Relaxed crystal structures

CaRuPF (P4/nmm), relaxed in r2SCAN:
{"group": "P4/nmm", "origin": 2, "cell": {"a": 3.973, "c": 8.011}, "sites": [["Ca", "2c", 0.25, 0.25, 0.3446], ["Ru", "2a", 0.75, 0.25, 0], ["P", "2c", 0.25, 0.25, 0.8515], ["F", "2b", 0.75, 0.25, 0.5]]}

Ca3Pt2Zn2P4 (P-3m1), relaxed in r2SCAN:
{"group": "P-3m1", "cell": {"a": 4.026, "c": 15.33}, "sites": [["Ca", "1a", 0, 0, 0], ["Ca", "2c", 0, 0, 0.2773], ["Pt", "2d", "1/3", "2/3", 0.1372], ["Zn", "2d", "1/3", "2/3", 0.5591], ["P", "2d", "1/3", "2/3", 0.3953], ["P", "2d", "1/3", "2/3", 0.8587]]}

CsCaCo4P4 (P4/mmm), no spin, relaxed in r2SCAN:
{"group": "P4/mmm", "cell": {"a": 3.672, "c": 12.862}, "sites": [["Cs", "1a", 0, 0, 0], ["Ca", "1d", 0.5, 0.5, 0.5], ["Co", "4i", 0, 0.5, 0.284], ["P", "2g", 0, 0, 0.3754], ["P", "2h", 0.5, 0.5, 0.1911]]}

CsCaCo4P4 (P4/mmm), relaxed in PBEsol:
{"group": "P4/mmm", "cell": {"a": 3.656, "c": 12.525}, "sites": [["Cs", "1a", 0, 0, 0], ["Ca", "1d", 0.5, 0.5, 0.5], ["Co", "4i", 0, 0.5, 0.2846], ["P", "2g", 0, 0, 0.3788], ["P", "2h", 0.5, 0.5, 0.1886]]}

CaHf2P3 (P-3m1), relaxed in r2SCAN:
{"group": "P-3m1", "cell": {"a": 3.773, "c": 9.616}, "sites": [["Ca", "1a", 0, 0, 0], ["Hf", "2d", "1/3", "2/3", 0.344], ["P", "1b", 0, 0, 0.5], ["P", "2d", "1/3", "2/3", 0.8085]]}

CaHf2P3 (P63/mmc), relaxed in r2SCAN:
{"group": "P6_3/mmc", "cell": {"a": 3.784, "c": 19.378}, "sites": [["Ca", "2a", 0, 0, 0], ["Hf", "4f", "1/3", "2/3", 0.6675], ["P", "2b", 0, 0, 0.25], ["P", "4f", "1/3", "2/3", 0.0946]]}

Ca3Pd2Zn2P4 (P-3m1), relaxed in r2SCAN:
{"group": "P-3m1", "cell": {"a": 4.046, "c": 15.158}, "sites": [["Ca", "1a", 0, 0, 0], ["Ca", "2c", 0, 0, 0.2758], ["Pd", "2d", "1/3", "2/3", 0.1373], ["Zn", "2d", "1/3", "2/3", 0.5598], ["P", "2d", "1/3", "2/3", 0.3943], ["P", "2d", "1/3", "2/3", 0.8602]]}

CaPtP (I41md), relaxed in r2SCAN:
{"group": "I4_1md", "cell": {"a": 4.063, "c": 14.189}, "sites": [["Ca", "4a", 0, 0, 0], ["Pt", "4a", 0, 0, 0.5846], ["P", "4a", 0, 0, 0.419]]}
